Relaxed surfaces of YHfN2 (R-3m)

Miller indices refer to the conventional cell with roughly a = 3.3 Å, c = 16.5 Å. A slab's termination, or an adsorbate's site, needn't be the most stable one. Unless it was free, the lattice is the bulk crystal's, which may come from another functional.

A (10-14) slab with OH added as an adsorbate (HHf8N16OY8), relaxed in r2SCAN with the first 16 atoms held:
34
Lattice="6.5938 0 0 0 6.6656 0 0 0 22.4858" pbc="T T F"
Y 1.648 1.755 6.483
Y 4.945 1.755 6.483
N 0 3.571 6.459
N 3.297 3.571 6.459
N 0 6.641 6.534
N 3.297 6.641 6.534
Hf 1.648 5.104 6.641
Hf 4.945 5.104 6.641
N 1.648 5.171 8.695
N 4.945 5.171 8.695
N 1.648 1.636 8.812
N 4.945 1.636 8.812
Hf 0 0.106 8.866
Hf 3.297 0.106 8.866
Y 0 3.369 8.87
Y 3.297 3.369 8.87
Hf 1.649 1.645 11.146
Hf 4.945 1.653 11.144
Y 4.945 5.088 11.131
N 0.001 0.144 11.201
N 3.296 0.144 11.2
Y 1.649 5.098 11.15
N 0.01 3.271 11.272
N 3.287 3.271 11.272
N 4.945 1.842 13.33
Hf 3.307 3.329 13.324
Hf 6.584 3.33 13.324
N 4.945 4.779 13.436
N 1.649 1.771 13.458
N 1.649 4.878 13.554
Y 3.359 0.018 13.726
Y 6.534 0.018 13.725
O 4.948 0.096 15.433
H 4.951 5.975 15.986

A (10-14) slab with OH added as an adsorbate (HHf8N16OY8), relaxed in r2SCAN with the first 16 atoms held:
34
Lattice="6.5938 0 0 0 6.6656 0 0 0 22.4858" pbc="T T F"
Y 1.648 1.755 6.483
Y 4.945 1.755 6.483
N 0 3.571 6.459
N 3.297 3.571 6.459
N 0 6.641 6.534
N 3.297 6.641 6.534
Hf 1.648 5.104 6.641
Hf 4.945 5.104 6.641
N 1.648 5.171 8.695
N 4.945 5.171 8.695
N 1.648 1.636 8.812
N 4.945 1.636 8.812
Hf 0 0.106 8.866
Hf 3.297 0.106 8.866
Y 0 3.369 8.87
Y 3.297 3.369 8.87
Y 1.627 5.051 11.137
Y 4.969 5.051 11.141
N 0 0.145 11.19
N 3.298 0.141 11.157
Hf 1.622 1.695 11.157
Hf 4.972 1.696 11.161
N 3.298 3.275 11.285
N 6.592 3.256 11.278
Hf 3.295 3.337 13.342
N 1.678 1.791 13.395
N 4.913 1.788 13.396
Y 0.002 0.046 13.541
Y 3.297 0.015 13.5
N 1.664 4.894 13.506
N 4.937 4.888 13.52
Hf 0.008 3.361 13.633
O 0.045 3.088 15.618
H 5.957 3.209 16.276
